Relaxed surfaces of Fe2Ta (P63/mmc)

Miller indices refer to the conventional cell with roughly a = 4.8 Å, c = 7.8 Å. A slab's termination, or an adsorbate's site, needn't be the most stable one. Unless it was free, the lattice is the bulk crystal's, which may come from another functional.

A (0001) slab (16 Fe and 8 Ta atoms, net moment 35.5 μB), relaxed in r2SCAN with the first 8 atoms held:
24
Lattice="4.8631 0 0 -2.4315 4.2116 0 0 0 29.1952" pbc="T T F"
Fe 0 0 11.861
Ta 0 2.808 12.317
Fe 1.235 0.713 13.838
Fe 3.628 0.713 13.838
Fe 2.432 2.786 13.838
Ta 0 2.808 15.358
Fe 0 0 15.814
Ta 2.432 1.404 16.271
Ta 0 2.808 7.642
Fe 0 0 7.717
Ta 2.432 1.404 8.46
Fe 0 1.412 9.867
Fe -1.208 3.505 9.867
Fe 1.208 3.505 9.867
Ta 2.432 1.404 11.411
Fe 0 1.427 17.795
Fe -1.196 3.498 17.795
Fe 1.196 3.498 17.795
Ta 2.432 1.404 19.273
Fe 0 0 19.772
Ta 0 2.808 20.269
Fe 1.232 0.711 21.69
Fe 3.631 0.711 21.69
Fe 2.432 2.789 21.69

A (10-10) slab (24 Fe and 12 Ta atoms, net moment 53.9 μB), relaxed in r2SCAN:
36
Lattice="4.8631 0 0 0 7.9077 0 0 0 26.1751" pbc="T T F"
Fe 2.432 5.931 7.358
Ta 0 4.484 7.669
Ta 0 7.377 7.669
Fe 1.168 1.977 8.139
Fe 3.695 1.977 8.139
Fe 2.432 3.958 8.822
Fe 2.432 7.904 8.822
Fe 1.209 5.931 9.632
Fe 3.654 5.931 9.632
Ta 0 0.468 10.299
Fe 2.432 1.977 10.281
Ta 0 3.486 10.299
Ta 2.432 4.412 11.678
Fe 0 5.931 11.688
Ta 2.432 7.449 11.678
Fe 1.235 1.977 12.375
Fe 3.629 1.977 12.375
Fe 0 0 13.088
Fe 0 3.954 13.088
Fe 1.235 5.931 13.801
Fe 3.629 5.931 13.801
Ta 2.432 0.458 14.497
Fe 0 1.977 14.487
Ta 2.432 3.496 14.497
Ta 0 4.422 15.876
Fe 2.432 5.931 15.894
Ta 0 7.44 15.876
Fe 1.209 1.977 16.543
Fe 3.654 1.977 16.543
Fe 2.432 0.004 17.353
Fe 2.432 3.95 17.353
Fe 1.168 5.931 18.036
Fe 3.695 5.931 18.036
Ta 0 0.53 18.506
Ta 0 3.424 18.506
Fe 2.432 1.977 18.817

A (11-20) slab (40 Fe and 20 Ta atoms, net moment 88.2 μB), relaxed in r2SCAN:
60
Lattice="7.9077 0 0 0 8.4231 0 0 0 27.0194" pbc="T T F"
Fe 1.977 3.828 7.51
Fe 5.931 4.595 7.51
Fe 0 0 8.59
Fe 3.954 0 8.59
Fe 1.977 1.483 8.702
Fe 5.931 6.941 8.702
Ta 4.397 2.805 8.779
Ta 7.464 2.805 8.779
Ta 0.443 5.618 8.779
Ta 3.51 5.618 8.779
Fe 5.931 0.691 9.788
Fe 1.977 3.511 9.846
Fe 5.931 4.912 9.846
Fe 1.977 7.732 9.788
Ta 0.458 1.388 11.096
Ta 3.496 1.388 11.096
Fe 5.931 2.768 11.094
Fe 0 4.212 11.103
Fe 3.954 4.212 11.103
Fe 1.977 5.655 11.094
Ta 4.412 7.035 11.096
Ta 7.45 7.035 11.096
Fe 5.931 0.706 12.267
Fe 1.977 3.491 12.322
Fe 5.931 4.932 12.322
Fe 1.977 7.717 12.267
Fe 0 0 13.51
Fe 3.954 0 13.51
Fe 1.977 1.417 13.51
Ta 4.415 2.804 13.51
Ta 7.446 2.804 13.51
Ta 0.462 5.619 13.51
Ta 3.492 5.619 13.51
Fe 5.931 7.007 13.51
Fe 1.977 3.491 14.697
Fe 5.931 4.932 14.697
Fe 5.931 0.706 14.753
Fe 1.977 7.717 14.753
Ta 0.458 1.388 15.924
Ta 3.496 1.388 15.924
Fe 5.931 2.768 15.925
Fe 0 4.212 15.916
Fe 3.954 4.212 15.916
Fe 1.977 5.655 15.925
Ta 4.412 7.035 15.924
Ta 7.45 7.035 15.924
Fe 5.931 0.691 17.231
Fe 1.977 3.511 17.174
Fe 5.931 4.912 17.174
Fe 1.977 7.732 17.231
Ta 4.397 2.805 18.24
Ta 7.464 2.805 18.24
Ta 0.443 5.618 18.24
Ta 3.51 5.618 18.24
Fe 1.977 1.483 18.317
Fe 5.931 6.941 18.317
Fe 0 0 18.429
Fe 3.954 0 18.429
Fe 1.977 3.828 19.509
Fe 5.931 4.595 19.509

A (10-11) slab (24 Fe and 12 Ta atoms, net moment 53.9 μB), relaxed in r2SCAN with the first 12 atoms held:
36
Lattice="4.8631 0 0 2.4315 8.9593 0 0 0 25.4321" pbc="T T F"
Fe 2.432 3.925 11.243
Ta 2.432 6.723 11.167
Fe 2.432 1.51 11.572
Fe 4.863 8.054 11.901
Ta 4.863 5.257 11.977
Ta 4.863 0.447 12.596
Fe 1.197 2.92 13.131
Fe 3.666 2.92 13.131
Fe 2.432 5 13.431
Fe 3.666 7.08 13.731
Fe 6.06 7.08 13.731
Ta 2.432 0.593 14.265
Fe 4.863 6.091 7.493
Ta 4.863 8.698 7.725
Fe 4.863 3.443 7.82
Fe 4.863 1.038 8.123
Ta 2.432 7.181 8.38
Ta 2.432 2.413 8.914
Fe 3.633 4.86 9.346
Fe 6.093 4.86 9.346
Fe 4.863 6.945 9.748
Fe 1.187 0.096 10.033
Fe 3.676 0.096 10.033
Ta 4.863 2.582 10.563
Ta 4.863 4.716 14.885
Fe 4.863 1.98 14.982
Fe 2.432 8.513 15.243
Fe 2.432 6.047 15.603
Ta 2.432 3.209 15.829
Ta 4.863 7.43 16.258
Fe 1.232 0.91 16.813
Fe 3.631 0.91 16.813
Fe 4.863 3.056 17.21
Fe 3.68 5.181 17.422
Fe 6.047 5.181 17.422
Ta 2.432 7.557 17.642

A (20-21) slab (48 Fe and 24 Ta atoms, net moment 107.1 μB), relaxed in r2SCAN with the first 26 atoms held:
72
Lattice="4.8631 0 0 2.4315 16.3666 0 0 0 26.6525" pbc="T T F"
Ta 4.863 6.478 11.063
Fe 2.432 2.737 11.52
Ta 2.432 15.363 11.976
Ta 4.863 11.181 12.316
Fe 2.432 0.46 12.389
Fe 3.666 8.652 12.357
Fe 6.06 8.652 12.357
Fe 2.432 6.558 12.537
Fe 1.197 4.464 12.717
Fe 3.666 4.464 12.717
Fe 2.432 12.656 12.685
Ta 4.863 1.934 12.759
Ta 4.863 14.119 13.098
Fe 2.432 10.378 13.555
Ta 4.863 6.638 14.011
Ta 2.432 2.456 14.35
Fe 2.432 8.101 14.424
Fe 3.666 16.293 14.392
Fe 6.06 16.293 14.392
Fe 2.432 14.199 14.572
Fe 4.863 3.931 14.72
Ta 4.863 9.576 14.794
Fe 3.666 12.105 14.752
Fe 6.06 12.105 14.752
Ta 2.432 5.394 15.133
Fe 4.863 1.653 15.589
Fe 4.863 3.742 7.528
Ta 2.432 0.151 8.137
Fe 4.863 1.49 8.233
Fe 3.611 9.783 8.31
Fe 6.115 9.783 8.31
Fe 4.863 7.602 8.421
Ta 2.432 12.309 8.466
Fe 4.863 13.821 8.518
Ta 2.432 2.999 8.738
Fe 1.181 5.492 8.708
Fe 3.682 5.492 8.708
Ta 2.432 15.218 9.099
Fe 4.863 11.513 9.422
Ta 2.432 7.703 9.829
Fe 1.189 1.016 10.326
Fe 3.674 1.016 10.326
Ta 4.863 3.534 10.317
Fe 4.863 9.179 10.313
Fe 4.863 15.272 10.512
Fe 2.432 5.009 10.663
Fe 3.636 13.194 10.693
Fe 6.09 13.194 10.693
Ta 2.432 10.624 10.763
Ta 4.863 14.263 16.042
Ta 2.432 10.126 16.348
Fe 1.228 7.561 16.418
Fe 3.635 7.561 16.418
Fe 2.432 15.72 16.474
Fe 4.863 5.481 16.605
Ta 2.432 0.863 16.784
Fe 1.252 3.376 16.775
Fe 3.611 3.376 16.775
Fe 4.863 11.56 16.78
Ta 2.432 13.036 17.265
Fe 4.863 9.246 17.686
Ta 2.432 5.541 18.009
Ta 4.863 1.431 18.262
Fe 3.683 15.349 18.449
Fe 6.044 15.349 18.449
Fe 4.863 6.947 18.594
Ta 2.432 8.453 18.644
Fe 4.863 13.187 18.57
Fe 3.612 10.986 18.811
Fe 6.115 10.986 18.811
Fe 2.432 2.803 18.906
Ta 4.863 4.205 18.966

A (10-13) slab (40 Fe and 20 Ta atoms, net moment 87.6 μB), relaxed in r2SCAN with the first 20 atoms held:
60
Lattice="4.8631 0 0 2.4315 14.9053 0 0 0 25.8739" pbc="T T F"
Ta 2.432 10.388 10.816
Fe 3.628 12.988 10.982
Fe 6.098 12.988 10.982
Ta 2.432 0.665 11.159
Fe 4.863 4.355 11.721
Fe 2.432 7.765 11.919
Fe 4.863 11.175 12.117
Ta 2.432 14.865 12.678
Fe 1.235 2.542 12.856
Fe 3.628 2.542 12.856
Ta 2.432 5.143 13.021
Fe 4.863 13.433 13.036
Ta 4.863 6.818 13.051
Fe 3.666 9.418 13.216
Fe 6.06 9.418 13.216
Ta 2.432 12.001 13.394
Fe 2.432 0.785 13.955
Fe 4.863 4.195 14.153
Fe 2.432 7.605 14.351
Ta 4.863 11.295 14.913
Fe 2.432 14.57 7.472
Fe 2.432 3.457 7.698
Fe 3.651 9.667 8.398
Fe 6.075 9.667 8.398
Fe 2.432 5.653 8.49
Ta 4.863 7.103 8.466
Fe 1.229 1.637 8.725
Fe 3.634 1.637 8.725
Ta 2.432 12.26 8.674
Ta 4.863 14.037 8.692
Ta 4.863 4.21 8.936
Fe 2.432 7.91 9.452
Fe 4.863 11.38 9.559
Fe 2.432 14.755 9.866
Ta 2.432 3.529 10.468
Fe 1.209 6.102 10.621
Fe 3.654 6.102 10.621
Fe 4.863 2.095 10.788
Ta 4.863 8.748 10.809
Fe 3.628 13.879 15.075
Fe 6.098 13.879 15.075
Ta 4.863 1.563 15.219
Ta 2.432 3.207 15.261
Fe 2.432 9.892 15.293
Fe 1.223 5.858 15.45
Fe 3.64 5.858 15.45
Ta 4.863 8.424 15.588
Fe 2.432 12.15 16.339
Fe 2.432 0.58 16.513
Fe 4.863 4.051 16.613
Ta 2.432 7.761 17.132
Fe 3.677 10.312 17.329
Fe 6.049 10.312 17.329
Ta 4.863 12.862 17.281
Ta 2.432 14.628 17.339
Ta 2.432 4.862 17.598
Fe 4.863 6.307 17.58
Fe 1.219 2.294 17.664
Fe 3.644 2.294 17.664
Fe 4.863 8.501 18.368

A (10-12) slab (32 Fe and 16 Ta atoms, net moment 69.7 μB), relaxed in r2SCAN:
48
Lattice="4.8631 0 0 0 11.5534 0 0 0 26.1355" pbc="T T F"
Ta 0 2.939 7.745
Fe 1.222 0.458 7.827
Fe 3.641 0.458 7.827
Fe 0 5.75 8.244
Ta 2.432 9.512 8.366
Fe 2.432 2.343 8.722
Fe 0 8.09 8.672
Fe 0 10.486 9.201
Ta 2.432 6.736 9.373
Fe 1.206 4.242 9.664
Fe 3.657 4.242 9.664
Ta 0 1.625 10.117
Ta 2.432 0.007 10.362
Fe 1.226 8.932 10.671
Fe 3.637 8.932 10.671
Ta 0 6.398 11.011
Fe 2.432 2.667 11.155
Fe 2.432 5.042 11.615
Fe 0 10.805 11.636
Fe 2.432 7.438 12.083
Ta 0 3.722 12.259
Fe 1.232 1.142 12.593
Fe 3.631 1.142 12.593
Ta 2.432 10.122 12.925
Ta 0 8.457 13.211
Fe 1.199 5.884 13.543
Fe 3.664 5.884 13.543
Ta 2.432 3.304 13.876
Fe 0 11.141 14.053
Fe 0 1.984 14.52
Fe 2.432 7.775 14.5
Fe 0 4.359 14.98
Ta 2.432 0.628 15.124
Fe 1.206 9.647 15.464
Fe 3.657 9.647 15.464
Ta 0 7.019 15.773
Ta 2.432 5.401 16.018
Fe 1.226 2.784 16.471
Fe 3.637 2.784 16.471
Ta 0 0.29 16.763
Fe 2.432 8.094 16.934
Fe 0 4.683 17.414
Fe 2.432 10.489 17.463
Ta 0 9.067 17.769
Fe 2.432 1.276 17.891
Fe 1.209 6.568 18.308
Fe 3.654 6.568 18.308
Ta 2.432 4.087 18.39

A (11-22) slab (48 Fe and 24 Ta atoms, net moment 106.8 μB), relaxed in r2SCAN with the first 24 atoms held:
72
Lattice="8.4231 0 0 0 9.2834 0 0 0 26.531" pbc="T T F"
Ta 1.404 2.526 11.592
Ta 2.808 7.167 11.592
Fe 3.499 0.584 11.848
Fe 7.71 0.604 11.815
Fe 4.212 2.915 11.832
Fe 0.713 5.225 11.848
Fe 4.925 5.246 11.815
Fe 0 7.556 11.832
Ta 7.019 3.304 12.071
Ta 5.615 7.945 12.071
Fe 2.786 4.599 12.867
Fe 1.426 9.24 12.867
Ta 5.615 1.252 13.664
Ta 7.019 5.894 13.664
Fe 0 1.641 13.903
Fe 0.713 3.972 13.887
Fe 4.925 3.952 13.919
Fe 4.212 6.283 13.903
Fe 3.499 8.613 13.887
Fe 7.71 8.593 13.919
Ta 2.808 2.03 14.142
Ta 1.404 6.672 14.142
Fe 6.997 3.325 14.939
Fe 5.638 7.967 14.939
Fe 8.363 0.794 7.643
Fe 7.553 3.214 7.649
Fe 4.272 5.435 7.643
Fe 5.082 7.856 7.649
Ta 2.741 0.374 7.663
Fe 3.548 3.103 7.658
Ta 1.471 5.015 7.663
Fe 0.664 7.744 7.658
Ta 5.584 1.241 8.126
Ta 7.051 5.883 8.126
Fe 1.402 2.492 8.63
Fe 2.809 7.134 8.63
Ta 5.602 3.806 9.562
Ta 7.032 8.448 9.562
Fe 3.465 1.889 9.736
Fe 0.746 6.531 9.736
Fe 7.715 1.858 9.75
Fe 8.416 4.174 9.755
Fe 4.92 6.5 9.75
Fe 4.219 8.816 9.755
Ta 2.811 4.583 10.045
Ta 1.4 9.225 10.045
Fe 5.631 1.235 10.808
Fe 7.004 5.876 10.808
Ta 2.82 4.615 15.685
Ta 1.391 9.257 15.685
Fe 4.222 0.378 15.966
Fe 0.709 2.679 16.001
Fe 4.91 2.709 15.972
Fe 8.413 5.02 15.966
Fe 3.502 7.32 16.001
Fe 7.725 7.351 15.972
Ta 7.024 0.761 16.195
Ta 5.611 5.403 16.195
Fe 2.786 2.061 17.058
Fe 1.425 6.703 17.058
Ta 6.952 3.313 17.764
Ta 5.682 7.955 17.764
Fe 4.921 1.36 18.064
Fe 0.661 1.475 18.088
Fe 4.187 3.797 18.069
Ta 1.399 4.148 18.075
Fe 7.714 6.002 18.064
Fe 3.551 6.117 18.088
Fe 0.024 8.439 18.069
Ta 2.813 8.789 18.075
Fe 6.992 0.812 19.018
Fe 5.643 5.454 19.018

A (21-30) slab (56 Fe and 28 Ta atoms, net moment 124.3 μB), relaxed in r2SCAN:
84
Lattice="7.9077 0 0 0 12.8665 0 0 0 25.5121" pbc="T T F"
Fe 5.931 5.177 7.541
Fe 1.977 4.486 7.711
Ta 4.439 11.948 7.715
Ta 7.422 11.948 7.715
Fe 1.977 10.658 7.78
Fe 0.011 9.202 7.98
Fe 3.943 9.202 7.98
Fe 5.931 1.445 8.145
Fe 5.931 7.777 8.325
Fe 1.977 12.855 8.459
Ta 0.442 6.454 8.637
Ta 3.512 6.454 8.637
Fe 5.931 10.1 9.029
Ta 4.402 3.663 9.123
Ta 7.46 3.663 9.123
Fe 1.977 2.36 9.265
Fe 1.977 8.687 9.272
Fe 3.961 0.944 9.518
Fe 7.901 0.944 9.518
Fe 5.931 5.958 9.781
Fe 5.931 12.388 9.9
Fe 1.977 4.587 10.073
Ta 0.474 11.006 10.133
Ta 3.48 11.006 10.133
Fe 5.931 1.837 10.635
Ta 4.417 8.28 10.663
Ta 7.445 8.28 10.663
Fe 1.977 0.479 10.886
Fe 1.977 6.921 10.923
Fe 3.957 5.516 11.173
Fe 7.904 5.516 11.173
Fe 5.931 4.103 11.426
Fe 5.931 10.563 11.423
Ta 0.462 2.762 11.713
Ta 3.492 2.762 11.713
Fe 1.977 9.172 11.691
Ta 4.413 0.006 12.209
Ta 7.449 0.006 12.209
Fe 5.931 6.448 12.249
Fe 1.977 5.051 12.521
Fe 1.977 11.513 12.478
Fe 0 10.109 12.756
Fe 3.954 10.109 12.756
Fe 5.931 2.301 12.991
Fe 5.931 8.706 13.034
Fe 1.977 0.904 13.263
Ta 0.459 7.347 13.303
Ta 3.495 7.347 13.303
Ta 4.416 4.59 13.799
Ta 7.446 4.59 13.799
Fe 5.931 11.047 13.821
Fe 1.977 3.249 14.086
Fe 1.977 9.656 14.089
Fe 0.003 1.836 14.339
Fe 3.951 1.836 14.339
Fe 5.931 0.431 14.589
Fe 5.931 6.874 14.627
Ta 0.463 11.939 14.849
Ta 3.491 11.939 14.849
Fe 1.977 5.515 14.877
Fe 5.931 2.766 15.439
Ta 4.428 9.213 15.379
Ta 7.433 9.213 15.379
Fe 1.977 7.831 15.612
Fe 1.977 1.395 15.731
Fe 0.007 6.408 15.994
Fe 3.947 6.408 15.994
Fe 5.931 4.992 16.247
Fe 5.931 11.532 16.24
Ta 0.448 3.689 16.389
Ta 3.506 3.689 16.389
Fe 1.977 10.118 16.483
Ta 4.395 0.898 16.875
Ta 7.466 0.898 16.875
Fe 5.931 7.364 17.053
Fe 1.977 12.442 17.187
Fe 1.977 5.907 17.367
Fe 3.965 11.017 17.532
Fe 7.897 11.017 17.532
Fe 5.931 9.561 17.732
Fe 5.931 2.866 17.801
Ta 0.486 8.271 17.797
Ta 3.468 8.271 17.797
Fe 1.977 2.175 17.971

A (11-21) slab (40 Fe and 20 Ta atoms, net moment 89 μB), relaxed in r2SCAN with the first 21 atoms held:
60
Lattice="8.4231 0 0 4.2116 8.2731 0 0 0 26.5024" pbc="T T F"
Ta 2.808 1.913 11.383
Fe 8.423 2.35 11.517
Ta 5.615 2.786 11.651
Fe 0.713 0.097 12.117
Fe 4.925 0.109 12.08
Fe 9.849 4.24 12.098
Ta 5.615 5.693 12.545
Fe 8.423 6.129 12.679
Ta 11.231 6.566 12.814
Fe 3.499 3.888 13.242
Fe 7.71 3.877 13.279
Fe 6.997 8.019 13.26
Ta 7.019 1.199 13.707
Fe 4.212 1.635 13.841
Ta 1.404 2.072 13.976
Fe 5.638 3.525 14.422
Fe 4.925 7.667 14.404
Fe 9.136 7.656 14.441
Ta 9.827 4.978 14.869
Fe 4.212 5.415 15.003
Ta 7.019 5.851 15.138
Fe 8.788 1.526 7.534
Fe 9.851 5.62 7.533
Fe 8.407 7.513 8.047
Ta 5.618 7.174 8.134
Ta 11.192 7.974 8.335
Fe 7.748 5.236 8.575
Fe 3.503 5.384 8.587
Fe 2.745 1.146 8.661
Fe 4.245 3.044 9.111
Ta 7.041 2.611 9.173
Ta 9.894 3.507 9.305
Fe 4.905 0.83 9.732
Fe 5.636 4.953 9.73
Fe 0.708 0.821 9.759
Ta 9.809 6.385 10.253
Fe 4.194 6.83 10.401
Ta 7.038 7.29 10.539
Fe 3.51 4.566 10.935
Fe 7.721 4.605 10.893
Fe 6.989 0.456 10.961
Fe 3.503 3.146 15.634
Fe 7.718 3.187 15.599
Fe 11.196 7.304 15.556
Ta 2.823 0.47 15.972
Fe 8.407 0.947 16.133
Ta 5.604 1.364 16.275
Fe 9.849 2.814 16.81
Fe 4.931 6.946 16.752
Fe 9.089 6.926 16.795
Ta 5.657 4.289 17.127
Ta 2.825 5.127 17.343
Fe 8.434 4.68 17.44
Fe 6.958 6.594 17.887
Fe 7.582 2.354 17.977
Fe 3.578 2.548 17.982
Ta 11.261 7.965 18.113
Fe 4.205 0.289 18.396
Ta 1.448 0.644 18.367
Fe 4.606 6.193 18.98

A (20-23) slab (56 Fe and 28 Ta atoms, net moment 123.8 μB), relaxed in r2SCAN with the first 36 atoms held:
84
Lattice="4.8631 0 0 2.4315 20.2426 0 0 0 27.0826" pbc="T T F"
Fe 1.197 5.539 11.406
Fe 3.666 5.539 11.406
Fe 2.432 15.64 11.432
Fe 2.432 18.074 11.552
Fe 4.863 0.266 11.672
Fe 3.628 10.367 11.698
Fe 6.098 10.367 11.698
Ta 4.863 3.03 12.111
Ta 4.863 7.872 12.386
Fe 4.863 12.357 12.375
Ta 4.863 16.841 12.364
Ta 2.432 1.44 12.638
Fe 2.432 4.204 13.078
Fe 3.628 14.346 13.052
Fe 6.098 14.346 13.052
Fe 2.432 6.639 13.197
Fe 2.432 9.073 13.317
Fe 3.666 19.174 13.343
Fe 6.06 19.174 13.343
Ta 2.432 11.837 13.757
Fe 4.863 0.921 14.02
Ta 4.863 5.406 14.009
Ta 2.432 16.679 14.031
Ta 4.863 10.247 14.283
Fe 1.235 2.91 14.697
Fe 3.628 2.91 14.697
Fe 4.863 13.011 14.723
Fe 4.863 15.446 14.843
Fe 1.197 7.738 14.988
Fe 3.666 7.738 14.988
Fe 4.863 17.88 14.962
Ta 2.432 0.401 15.402
Ta 2.432 5.243 15.676
Fe 2.432 9.728 15.665
Ta 2.432 14.213 15.654
Ta 2.432 19.054 15.929
Ta 4.863 1.741 7.82
Fe 2.432 0.479 8.228
Fe 4.863 18.375 8.187
Fe 2.432 2.997 8.341
Fe 3.617 12.919 8.488
Fe 6.109 12.919 8.488
Ta 2.432 5.629 9.051
Fe 2.432 14.961 9.071
Ta 2.432 19.44 9.111
Ta 4.863 4.07 9.44
Ta 2.432 10.559 9.352
Fe 4.863 6.805 9.664
Fe 4.863 9.192 9.83
Fe 3.671 16.992 9.775
Fe 6.055 16.992 9.775
Fe 4.863 11.67 10.027
Fe 1.21 1.556 10.065
Fe 3.653 1.556 10.065
Ta 4.863 14.533 10.382
Fe 2.432 3.529 10.739
Ta 2.432 8.003 10.704
Ta 4.863 19.321 10.77
Ta 2.432 12.926 11.032
Fe 3.655 11.739 16.335
Fe 6.071 11.739 16.335
Fe 4.863 1.577 16.392
Fe 4.863 3.973 16.527
Fe 4.863 6.42 16.626
Fe 3.621 16.558 16.594
Fe 6.105 16.558 16.594
Ta 4.863 9.169 17
Ta 2.432 2.764 17.205
Ta 4.863 14.097 17.31
Fe 4.863 18.568 17.412
Ta 2.432 7.575 17.625
Fe 1.225 0.31 17.989
Fe 3.638 0.31 17.989
Fe 2.432 10.429 18.009
Fe 2.432 12.919 18.21
Fe 1.249 5.078 18.264
Fe 3.614 5.078 18.264
Fe 2.432 15.326 18.335
Ta 2.432 18.012 18.496
Ta 4.863 11.532 18.684
Fe 4.863 7.136 18.947
Ta 4.863 16.451 18.917
Fe 1.178 9.172 19.544
Fe 3.685 9.172 19.544

A (11-23) slab (48 Fe and 24 Ta atoms, net moment 106.7 μB), relaxed in r2SCAN with the first 29 atoms held:
72
Lattice="8.4231 0 0 4.2116 10.7584 0 0 0 25.3138" pbc="T T F"
Fe 4.212 7.461 10.715
Ta 7.019 7.797 11.024
Fe 4.925 9.751 11.148
Fe 9.849 4.359 11.162
Fe 9.136 9.725 11.176
Ta 7.019 0.922 11.299
Fe 4.212 1.258 11.608
Ta 1.404 1.593 11.918
Fe 3.499 3.548 12.041
Fe 7.71 3.522 12.069
Fe 11.209 8.914 12.055
Ta 5.615 5.477 12.192
Fe 8.423 5.812 12.502
Ta 2.808 6.148 12.812
Fe 5.638 2.711 12.949
Fe 9.136 8.103 12.935
Fe 4.925 8.077 12.963
Ta 7.019 10.032 13.086
Fe 4.212 10.367 13.396
Ta 9.827 10.703 13.705
Fe 7.71 1.899 13.828
Fe 6.997 7.265 13.842
Fe 3.499 1.873 13.857
Ta 9.827 3.828 13.98
Fe 4.212 4.164 14.289
Ta 7.019 4.499 14.599
Fe 1.426 1.062 14.736
Fe 4.925 6.454 14.722
Fe 9.136 6.428 14.75
Fe 9.854 7.618 7.625
Fe 4.861 2.29 7.656
Fe 0.993 2.46 7.673
Ta 2.884 0.23 7.837
Ta 6.965 4.132 7.95
Fe 4.163 4.509 7.968
Fe 7.057 1.429 8.438
Fe 7.714 6.789 8.419
Ta 9.809 5.024 8.504
Fe 3.475 6.883 8.478
Ta 5.616 8.699 8.775
Fe 8.432 9.056 8.887
Fe 0.721 0.568 9.266
Fe 4.988 0.648 9.34
Fe 5.62 5.98 9.317
Ta 11.2 9.46 9.285
Ta 2.821 2.601 9.536
Fe 8.445 2.869 9.791
Ta 5.621 3.237 10.209
Fe 3.509 5.171 10.27
Fe 7.706 5.205 10.258
Fe 7.007 10.56 10.296
Ta 9.819 7.153 10.454
Ta 11.228 8.388 14.806
Fe 8.412 8.73 15.205
Ta 5.605 9.007 15.462
Fe 3.496 0.252 15.63
Fe 7.663 0.219 15.668
Fe 2.803 5.643 15.688
Ta 5.671 2.141 15.773
Fe 8.427 2.56 16.136
Ta 2.804 2.919 16.257
Fe 4.948 4.741 16.539
Ta 7.048 6.631 16.529
Fe 9.126 4.837 16.595
Fe 9.802 10.191 16.581
Fe 4.264 7.101 17.031
Ta 9.879 7.483 17.071
Ta 1.407 0.572 17.214
Fe 11.977 9.331 17.347
Fe 7.001 3.973 17.392
Fe 7.525 9.324 17.374
Fe 4.064 1.158 17.757
